Relaxed point defects in Cu2ZnSiTeS3 (Cm)

Each is one defect in a periodic cell, named by the atoms that it adds and removes. Nearby atoms may have rearranged, and its site needn't be the most stable one. Unless it was free, the lattice is the bulk crystal's, which may come from another functional.

Zn in place of one Te atom (Cu12S18Si6Te5Zn7, charge -4), loosely relaxed in r2SCAN:
48
Lattice="7.6408 -3.7823 -5.42 3.9445 -7.5645 5.4366 -3.9445 -7.5645 -5.4366" pbc="T T T"
Zn 5.413 -11.87 -7.403
S 3.804 -7.532 -7.028
Zn 3.276 -11.222 -6.496
Cu 4.264 -13.361 -5.794
Cu -0.11 -9.64 -5.473
Cu 3.911 -9.22 -5.505
Cu 7.599 -17.246 -5.351
Cu 7.714 -9.646 -5.288
Cu 3.699 -5.973 -5.344
Cu 7.588 -5.611 -5.155
S 2.208 -12.782 -4.946
S 1.916 -9.199 -4.379
S 5.642 -17.139 -4.162
S 1.716 -5.788 -4.201
S 5.817 -13.139 -4.139
S -1.987 -9.668 -4.129
S 5.738 -9.566 -4.136
S 5.572 -5.585 -4.117
S -2.089 -5.53 -4.106
Zn 2.109 -11.265 -3.275
Zn 1.869 -3.752 -3.006
Si 9.45 -15.145 -2.9
Si 5.649 -11.346 -2.907
Si 1.647 -7.566 -2.91
Zn 5.883 -7.534 -2.856
Zn 5.729 -15.195 -2.837
Si 5.647 -3.745 -2.741
S 3.901 -11.363 -1.668
S 3.732 -3.711 -1.675
S 7.898 -7.653 -1.592
Te 3.541 -15.097 -1.477
Te 0.071 -11.417 -1.522
Te 3.702 -7.569 -1.423
S 0.045 -7.512 -1.444
Te -0.16 -3.806 -1.376
Te 7.581 -11.368 -1.349
Cu 3.853 -9.73 -0.058
Cu 3.936 -5.373 -0.096
Cu 3.722 -13.031 -0.003
Cu 0.063 -9.308 -0.025
Cu 7.671 -9.245 0.075
S 5.697 -9.359 1.218
S 1.958 -9.577 1.276
S 2.057 -5.634 1.26
Si 5.339 -7.379 2.417
Si 1.957 -3.859 2.496
Zn 2.135 -7.616 2.665
S 3.897 -7.736 4.152

Zn in place of one Te atom (Cu12S18Si6Te5Zn7, charge -3, atomic moments summing to 0.5 μB), loosely relaxed in r2SCAN:
48
Lattice="7.6408 -3.7823 -5.42 3.9445 -7.5645 5.4366 -3.9445 -7.5645 -5.4366" pbc="T T T"
Zn 5.441 -11.903 -7.516
S 3.782 -7.587 -7.009
Zn 3.314 -11.229 -6.582
Cu 4.282 -13.316 -5.781
Cu -0.145 -9.61 -5.461
Cu 3.867 -9.183 -5.403
Cu 3.724 -5.96 -5.391
Cu 7.594 -17.287 -5.342
Cu 7.575 -5.611 -5.181
S 2.223 -12.672 -4.947
S 1.843 -9.183 -4.278
S 5.62 -17.123 -4.187
S 5.748 -9.596 -4.156
S 1.749 -5.775 -4.201
S 5.842 -13.14 -4.146
S -2.012 -9.677 -4.123
S -2.098 -5.563 -4.097
S 5.577 -5.544 -4.101
Zn 2.093 -11.271 -3.185
Zn 1.857 -3.733 -2.981
Si 9.443 -15.178 -2.892
Si 5.649 -11.368 -2.9
Si 1.733 -7.514 -2.911
Zn 5.88 -7.526 -2.873
Zn 5.713 -15.187 -2.842
Si 5.602 -3.704 -2.765
S 3.724 -3.691 -1.656
S 3.911 -11.365 -1.645
S 7.876 -7.61 -1.587
Te 3.554 -15.076 -1.464
Te 0.042 -11.453 -1.497
S 0.096 -7.575 -1.528
Te 7.592 -11.363 -1.352
Te 3.736 -7.562 -1.389
Te -0.178 -3.833 -1.356
Cu 3.948 -5.35 -0.085
Cu 3.721 -13.028 0.029
Cu 3.851 -9.743 -0.031
Cu 0.091 -9.327 -0.05
Cu 7.647 -9.224 0.045
Cu 0.081 -5.932 0.074
S 5.7 -9.359 1.223
S 2.041 -5.643 1.244
S 1.949 -9.608 1.286
Si 5.368 -7.39 2.411
Si 1.939 -3.881 2.495
Zn 2.139 -7.632 2.646
S 3.905 -7.743 4.118

Zn in place of one Cu atom (Cu11S18Si6Te6Zn7, charge +1), loosely relaxed in r2SCAN:
48
Lattice="7.6408 -3.7823 -5.42 3.9445 -7.5645 5.4366 -3.9445 -7.5645 -5.4366" pbc="T T T"
S 3.824 -7.56 -6.991
Te 3.647 -11.347 -6.801
Cu 3.773 -13.474 -5.395
Cu 7.637 -12.963 -5.363
Cu -0.081 -9.716 -5.4
Cu 7.629 -9.711 -5.385
Cu 3.77 -9.218 -5.402
Cu 3.769 -5.914 -5.386
Cu 7.63 -5.482 -5.402
S 5.666 -17.149 -4.162
S 1.818 -13.372 -4.191
S 5.688 -13.09 -4.172
S -2.03 -9.618 -4.193
S 5.687 -9.595 -4.18
S 1.83 -9.317 -4.189
S 1.817 -5.821 -4.192
S -2.016 -5.543 -4.17
S 5.697 -5.535 -4.186
Zn 5.836 -15.074 -2.87
Si 9.466 -15.107 -2.862
Zn 2.021 -11.346 -2.937
Si 5.611 -11.335 -2.886
Zn -1.885 -7.627 -2.88
Si 1.752 -7.567 -2.898
Zn 5.82 -7.577 -2.903
Si 9.433 -7.588 -2.903
Zn 1.974 -3.795 -2.918
Si 5.621 -3.813 -2.876
S 3.912 -11.344 -1.565
S 0.049 -7.566 -1.579
S 7.76 -7.562 -1.565
S 3.911 -3.781 -1.585
Te 3.729 -15.149 -1.363
Te 7.579 -11.356 -1.357
Te -0.123 -11.273 -1.427
Te 3.724 -7.569 -1.383
Te -0.126 -3.81 -1.392
Zn -0.019 -13.413 -0.031
Cu 3.851 -13.013 0.008
Cu 3.858 -9.687 0.026
Cu 7.7 -9.219 0.02
Cu 3.846 -5.439 0.007
S 1.915 -9.602 1.246
S 1.913 -5.548 1.24
S 5.768 -9.311 1.256
Zn 2.009 -7.572 2.509
Si 5.719 -7.556 2.522
S 3.982 -7.604 3.85

Zn in place of one Si atom (Cu12S18Si5Te6Zn7, charge -1, atomic moments summing to 0.8 μB), loosely relaxed in r2SCAN:
48
Lattice="7.6408 -3.7823 -5.42 3.9445 -7.5645 5.4366 -3.9445 -7.5645 -5.4366" pbc="T T T"
S 3.832 -7.571 -6.981
Te 3.625 -11.379 -6.837
Cu 7.629 -17.269 -5.385
Cu 3.767 -13.478 -5.389
Cu 7.581 -13.018 -5.364
Cu -0.083 -9.782 -5.436
Cu 7.594 -9.68 -5.356
Cu 3.75 -9.262 -5.429
Cu 3.765 -5.879 -5.433
Cu 7.628 -5.44 -5.401
S 1.816 -9.445 -4.268
S 1.823 -5.69 -4.282
S 5.68 -17.16 -4.16
S -2.023 -9.599 -4.186
S 5.652 -9.576 -4.15
S -2.031 -5.541 -4.17
S 5.685 -5.544 -4.189
S 1.843 -13.38 -4.144
S 5.656 -13.115 -4.119
Zn 1.969 -11.296 -2.963
Zn 1.945 -3.834 -2.988
Si 9.474 -15.138 -2.872
Si 5.598 -11.326 -2.88
Zn 1.691 -7.56 -2.919
Si 5.595 -3.807 -2.898
Zn 5.821 -15.145 -2.845
Zn -1.855 -7.581 -2.836
Zn 5.804 -7.559 -2.82
S 3.886 -11.317 -1.575
S 7.797 -7.558 -1.559
S 3.869 -3.813 -1.611
Te -0.115 -11.354 -1.362
Te 7.613 -11.325 -1.409
S -0.07 -7.565 -1.44
Te -0.121 -3.791 -1.375
Te 3.712 -15.145 -1.316
Te 3.755 -7.556 -1.34
Cu 3.848 -12.947 0.005
Cu 3.866 -9.667 0.025
Cu 7.709 -9.219 0.027
Cu 3.885 -5.434 0.016
S 1.926 -5.501 1.233
S 1.906 -9.607 1.252
S 5.787 -9.309 1.276
Zn 2.058 -7.543 2.479
Si 1.854 -3.77 2.544
Si 5.704 -7.568 2.554
S 3.98 -7.567 3.857

Si in place of one S atom (Cu12S17Si7Te6Zn6, charge -2), loosely relaxed in r2SCAN:
48
Lattice="7.6408 -3.7823 -5.42 3.9445 -7.5645 5.4366 -3.9445 -7.5645 -5.4366" pbc="T T T"
S 3.801 -7.504 -6.94
Te 3.643 -11.358 -6.793
Cu 7.562 -17.377 -5.357
Cu 3.775 -13.477 -5.396
Cu -0.104 -9.655 -5.393
Cu 3.749 -9.217 -5.419
Cu 3.787 -5.87 -5.36
Cu 7.636 -5.388 -5.385
S 5.617 -17.179 -4.169
S 1.831 -13.394 -4.174
S 5.699 -13.101 -4.189
S -2.048 -9.584 -4.175
S 5.71 -9.572 -4.221
S 5.699 -5.501 -4.15
S 1.821 -9.328 -4.143
S 1.861 -5.821 -4.144
Zn -1.859 -7.415 -3.008
Zn 5.875 -15.153 -2.882
Si 9.427 -15.213 -2.948
Si 5.625 -11.324 -2.932
Si 1.743 -7.571 -2.856
Zn 5.856 -7.557 -2.928
Zn 1.909 -3.801 -2.854
Zn 1.961 -11.374 -2.846
Si 5.596 -3.764 -2.846
S 3.949 -11.343 -1.601
S 7.777 -7.554 -1.582
S 0.072 -7.608 -1.523
S 3.881 -3.778 -1.539
Te 3.753 -15.11 -1.402
Te -0.157 -11.453 -1.35
Te 7.586 -11.327 -1.387
Te 3.766 -7.593 -1.384
Te -0.179 -3.732 -1.361
Cu 3.918 -12.932 0.04
Cu 0.013 -9.303 0.011
Cu 7.665 -9.205 0.018
Cu 0.024 -5.88 -0.027
Cu 3.856 -5.462 0.02
Cu 3.814 -9.721 0.065
Si 1.909 -13.145 1.031
S 1.913 -5.525 1.238
S 1.887 -9.542 1.286
S 5.751 -9.332 1.266
Zn 2.037 -7.557 2.478
Si 1.858 -3.752 2.512
Si 5.689 -7.581 2.553
S 3.956 -7.585 3.8

Si in place of one S atom (Cu12S17Si7Te6Zn6, charge -1, atomic moments summing to 0.6 μB), loosely relaxed in r2SCAN:
48
Lattice="7.6408 -3.7823 -5.42 3.9445 -7.5645 5.4366 -3.9445 -7.5645 -5.4366" pbc="T T T"
S 3.803 -7.499 -6.931
Te 3.623 -11.366 -6.757
Cu 7.592 -17.405 -5.426
Cu 3.787 -13.496 -5.38
Cu -0.109 -9.678 -5.376
Cu 3.754 -9.208 -5.412
Cu 7.64 -5.42 -5.357
Cu 3.753 -5.869 -5.337
S 1.827 -13.392 -4.182
S 5.71 -13.092 -4.184
S 5.716 -9.572 -4.218
S 1.815 -9.311 -4.159
S 1.796 -5.805 -4.16
S 5.696 -17.174 -4.144
S -2.041 -9.615 -4.148
S 5.685 -5.513 -4.142
Zn -1.97 -7.461 -2.997
Zn 5.874 -15.12 -2.872
Si 9.429 -15.145 -2.908
Zn 1.973 -11.36 -2.889
Si 5.644 -11.315 -2.929
Si 1.707 -7.562 -2.869
Zn 5.84 -7.57 -2.908
Zn 1.921 -3.781 -2.874
Si 5.602 -3.779 -2.834
S 3.949 -11.305 -1.628
S 0.013 -7.597 -1.561
S 7.775 -7.567 -1.56
S 3.877 -3.772 -1.55
Te 3.752 -15.143 -1.402
Te -0.126 -11.43 -1.352
Te 7.599 -11.33 -1.371
Te 3.727 -7.575 -1.39
Te -0.166 -3.752 -1.368
Cu 3.889 -12.942 -0.056
Cu 0.014 -9.259 0.005
Cu 7.733 -9.211 0.043
Cu 0.025 -5.9 -0.023
Cu 3.852 -5.456 0.017
Cu 3.833 -9.7 0.054
Si 1.942 -13.123 1.069
S 5.781 -9.325 1.245
S 1.916 -5.537 1.246
S 1.901 -9.531 1.268
Zn 2.033 -7.557 2.489
Si 5.706 -7.58 2.533
Si 1.844 -3.79 2.54
S 3.978 -7.634 3.798

Si in place of one Cu atom (Cu11S18Si7Te6Zn6, charge +3), loosely relaxed in r2SCAN:
48
Lattice="7.6408 -3.7823 -5.42 3.9445 -7.5645 5.4366 -3.9445 -7.5645 -5.4366" pbc="T T T"
S 3.817 -7.569 -6.979
Te 3.664 -11.335 -6.805
Cu 3.761 -13.451 -5.383
Cu -0.059 -9.797 -5.409
Cu 7.624 -9.722 -5.388
Cu 3.772 -9.211 -5.369
Cu 3.721 -5.931 -5.372
Cu 7.629 -5.517 -5.385
Cu 7.664 -12.926 -5.322
S 5.799 -17.143 -4.255
S 1.797 -13.34 -4.186
S 5.683 -13.049 -4.182
S -2.011 -9.694 -4.211
S 5.691 -9.59 -4.172
S 1.821 -9.34 -4.181
S 1.762 -5.839 -4.201
S 5.684 -5.59 -4.213
Zn 2.101 -11.341 -2.956
Zn 1.983 -3.808 -2.965
Si 9.432 -15.035 -2.851
Si 5.608 -11.313 -2.864
Zn -1.9 -7.761 -2.872
Si 1.736 -7.576 -2.899
Zn 5.792 -7.607 -2.891
Si 9.368 -7.639 -2.908
Si 5.674 -3.912 -2.889
Zn 5.864 -14.942 -2.85
S 3.937 -3.771 -1.665
S 0.022 -7.586 -1.588
S 3.915 -11.348 -1.531
S 7.739 -7.55 -1.546
Te 3.775 -15.205 -1.368
Te -0.118 -11.267 -1.398
Te 3.701 -7.549 -1.377
Te -0.13 -3.831 -1.439
Te 7.559 -11.347 -1.306
Si -0.017 -13.342 -0.057
Cu 3.801 -13.073 -0.022
Cu 3.883 -9.66 0.012
Cu 7.728 -9.192 0.044
Cu 3.841 -5.395 -0.028
S 1.819 -13.129 1.172
S 1.923 -5.575 1.237
S 1.948 -9.554 1.255
S 5.769 -9.271 1.27
Zn 1.928 -7.545 2.53
Si 5.799 -7.51 2.515
S 4.007 -7.512 4.027

Si in place of one Zn atom (Cu12S18Si7Te6Zn5, charge +2), loosely relaxed in r2SCAN:
48
Lattice="7.6408 -3.7823 -5.42 3.9445 -7.5645 5.4366 -3.9445 -7.5645 -5.4366" pbc="T T T"
S 3.818 -7.58 -6.98
Te 3.715 -11.353 -6.815
Cu 3.778 -13.474 -5.374
Cu 7.588 -12.992 -5.398
Cu 7.564 -9.7 -5.382
Cu -0.107 -9.645 -5.424
Cu 3.776 -9.225 -5.391
Cu 3.778 -5.896 -5.409
Cu 7.65 -5.397 -5.402
S 5.714 -17.156 -4.204
S 1.808 -13.357 -4.215
S 5.68 -13.083 -4.16
S 1.814 -9.34 -4.209
S 1.826 -5.796 -4.206
S 5.703 -5.545 -4.173
S 5.658 -9.593 -4.133
S -2.019 -9.423 -4.129
S -2.004 -5.695 -4.138
Si 1.75 -7.563 -2.984
Zn 5.842 -15.123 -2.92
Zn 1.981 -11.371 -2.902
Si 5.594 -11.351 -2.85
Si -1.894 -7.56 -2.889
Zn 5.762 -7.569 -2.864
Zn 2.021 -3.757 -2.919
Si 5.608 -3.773 -2.949
Si 9.485 -15.121 -2.798
Si 9.447 -7.576 -2.795
S -0.076 -7.566 -1.641
S 3.964 -3.771 -1.561
S 3.887 -11.35 -1.539
S 7.726 -7.542 -1.538
Te 3.724 -15.134 -1.428
Te -0.12 -11.346 -1.361
Te 7.6 -11.35 -1.377
Te -0.079 -3.784 -1.364
Te 3.621 -7.566 -1.347
Cu 0.031 -13.51 0.02
Cu 3.848 -13.05 0.008
Cu 7.716 -9.23 0.021
Cu 3.819 -5.423 0.029
Cu 3.847 -9.7 0.051
S 1.888 -9.675 1.246
S 5.775 -9.315 1.227
S 1.873 -5.458 1.246
Zn 2.042 -7.572 2.511
Si 5.695 -7.558 2.499
S 3.99 -7.558 3.813

Cu in place of one Zn atom (Cu25S36Si12Te12Zn11, charge -1), loosely relaxed in r2SCAN:
96
Lattice="-11.668 0 -5.4476 -0.1654 7.5645 -10.8621 -0.1654 -7.5645 -10.8621" pbc="T T T"
Cu -9.925 -0.01 -24.692
S -8.062 -0.001 -23.331
Te -4.341 0.001 -23.113
Cu -8.063 -1.634 -21.73
Cu -8.054 1.634 -21.728
S -6.147 -2.033 -20.492
S -10.006 -1.754 -20.496
S -10.006 1.753 -20.498
S -6.144 2.034 -20.49
Zn -9.869 -3.775 -19.212
Si -10.09 0.001 -19.215
Zn -5.999 -0.001 -19.218
Si -2.342 0 -19.152
Zn -9.869 3.772 -19.213
S -7.932 -3.787 -17.879
S -11.798 0 -17.891
S -4.087 0 -17.87
S -7.932 3.787 -17.879
Te -4.25 -3.789 -17.681
Te -8.108 0.001 -17.699
Te -0.319 0.002 -17.721
Te -4.25 3.79 -17.681
Cu -8 -5.425 -16.256
Cu -7.979 -2.122 -16.285
Cu -0.257 -2.096 -16.294
Cu -4.122 -1.658 -16.281
Cu -4.116 1.659 -16.278
Cu -7.984 2.125 -16.287
Cu -0.261 2.101 -16.294
Cu -7.995 5.43 -16.255
S -9.922 -2.014 -15.06
S -2.199 -2.031 -15.06
S -6.062 -1.755 -15.052
S -6.063 1.756 -15.054
S -9.92 2.014 -15.058
S -2.197 2.03 -15.057
S -6.064 -5.814 -15.048
S -9.922 -5.552 -15.037
S -9.925 5.549 -15.043
S -6.064 5.815 -15.046
Si -10.01 -3.805 -13.802
Zn -5.939 -3.795 -13.766
Si -2.284 -3.776 -13.763
Zn -9.782 -0.002 -13.787
Si -6.147 0.001 -13.77
Zn -2.055 -0.002 -13.792
Si -10.01 3.807 -13.802
Zn -5.938 3.792 -13.766
Si -2.284 3.777 -13.762
S -11.707 -3.78 -12.454
S -11.709 3.781 -12.454
S -3.992 -3.784 -12.441
S -7.848 0 -12.446
S -3.991 3.783 -12.44
Te -8.042 -3.788 -12.258
Te -4.161 0 -12.26
Te -8.041 3.788 -12.258
Te -0.309 -3.793 -12.24
Te -0.309 3.794 -12.241
Cu -7.901 -1.665 -10.857
Cu -7.897 1.667 -10.855
Cu -0.164 -5.913 -10.806
Cu -4.035 -5.444 -10.845
Cu -4.035 -2.124 -10.845
Cu -0.173 -1.659 -10.847
Cu -0.169 1.661 -10.845
Cu -4.039 2.124 -10.847
Cu -4.031 5.446 -10.843
Cu -0.17 5.914 -10.812
S -2.124 -5.815 -9.607
S -5.979 -2.025 -9.623
S -9.836 -1.753 -9.626
S -2.115 -1.753 -9.619
S -9.839 1.753 -9.628
S -2.116 1.754 -9.621
S -5.978 2.026 -9.621
S -2.121 5.815 -9.607
Si -6.063 -3.784 -8.338
Zn -1.967 -3.796 -8.337
Si -9.925 0.001 -8.333
Zn -5.854 -0.001 -8.327
Si -2.201 0.001 -8.331
Si -6.064 3.786 -8.338
Zn -1.968 3.794 -8.338
S -11.627 0 -7.011
S -3.905 -0.001 -7.008
Te -7.953 0.002 -6.806
Te -0.222 0 -6.813
Cu -0.086 -2.129 -5.408
Cu -3.96 -1.652 -5.401
Cu -3.956 1.653 -5.401
Cu -0.091 2.13 -5.412
S -2.031 -2.029 -4.184
S -2.031 2.03 -4.184
Si -6.026 0.001 -2.873
Zn -1.9 -0.001 -2.888

One Cu vacancy (Cu23S36Si12Te12Zn12, charge -1), relaxed in r2SCAN:
95
Lattice="-11.668 0 -5.4476 -0.1654 7.5645 -10.8621 -0.1654 -7.5645 -10.8621" pbc="T T T"
Zn -9.981 0.089 -24.684
S -8.038 0 -23.319
Te -4.33 0.016 -23.124
Cu -8.085 -1.645 -21.7
Cu -8.075 1.65 -21.707
S -6.152 -2.021 -20.486
S -10.018 -1.779 -20.462
S -10.019 1.737 -20.479
S -6.154 2.028 -20.476
Zn -9.947 -3.818 -19.151
Si -10.103 -0.018 -19.193
Zn -6.004 0.004 -19.19
Si -2.39 0.046 -19.202
Zn -9.866 3.781 -19.217
S -7.948 -3.783 -17.877
S -11.796 -0.044 -17.858
S -7.934 3.788 -17.869
S -4.079 -0.014 -17.849
Te -4.259 -3.783 -17.687
Te -8.118 0.001 -17.681
Te -0.4 -0.001 -17.682
Te -4.241 3.789 -17.681
Cu -8 -5.427 -16.253
Cu -7.984 -2.128 -16.275
Cu -0.258 -2.122 -16.267
Cu -4.114 -1.672 -16.259
Cu -4.117 1.665 -16.277
Cu -7.986 2.129 -16.276
Cu -0.262 2.12 -16.277
Cu -7.992 5.462 -16.281
S -6.063 -5.817 -15.057
S -9.944 -5.472 -15.072
S -9.929 2.04 -15.056
S -9.942 5.558 -15.064
S -9.924 -2.024 -15.049
S -2.194 -2.035 -15.03
S -6.062 -1.754 -15.047
S -6.062 1.755 -15.049
S -2.2 2.023 -15.04
S -6.07 5.812 -15.049
Si -9.979 -3.791 -13.768
Zn -5.913 -3.793 -13.767
Zn -9.788 -0.007 -13.783
Si -6.145 0 -13.763
Zn -2.055 -0.013 -13.761
Si -10.018 3.806 -13.781
Zn -5.929 3.786 -13.763
Si -2.286 3.783 -13.763
Si -2.236 -3.783 -13.719
S -11.719 3.784 -12.456
S -11.696 -3.781 -12.449
S -3.983 -3.787 -12.441
S -7.849 0.008 -12.444
S -3.989 3.787 -12.436
Te -8.041 3.793 -12.254
Te -8.008 -3.772 -12.234
Te -4.168 -0.003 -12.243
Te -0.307 3.786 -12.245
Te -0.335 -4.002 -12.145
Cu -0.172 -1.789 -10.899
Cu -0.174 1.652 -10.853
Cu -0.187 5.939 -10.879
Cu -4.034 -5.431 -10.822
Cu -4.022 -2.14 -10.839
Cu -7.876 -1.647 -10.848
Cu -7.898 1.663 -10.844
Cu -4.038 2.127 -10.84
Cu -4.034 5.461 -10.844
S -2.122 -5.823 -9.625
S -5.965 -2.028 -9.609
S -9.822 -1.77 -9.646
S -2.102 -1.772 -9.617
S -9.842 1.737 -9.633
S -2.115 1.749 -9.616
S -5.979 2.036 -9.617
S -2.117 5.834 -9.618
Zn -1.963 -3.844 -8.357
Zn -1.987 3.809 -8.355
Si -6.061 -3.784 -8.326
Si -9.965 -0.025 -8.348
Zn -5.85 0 -8.323
Si -2.197 -0.016 -8.339
Si -6.082 3.791 -8.333
S -11.623 0.031 -7.048
S -3.9 -0.004 -7.01
Te -7.967 0.018 -6.834
Te -0.225 0.004 -6.811
Cu -0.083 -2.131 -5.406
Cu -3.963 -1.657 -5.407
Cu -3.949 1.657 -5.412
Cu -0.096 2.132 -5.4
S -2.038 -2.034 -4.189
S -2.04 2.046 -4.188
Si -5.989 0.002 -2.897
Zn -1.864 0.012 -2.91
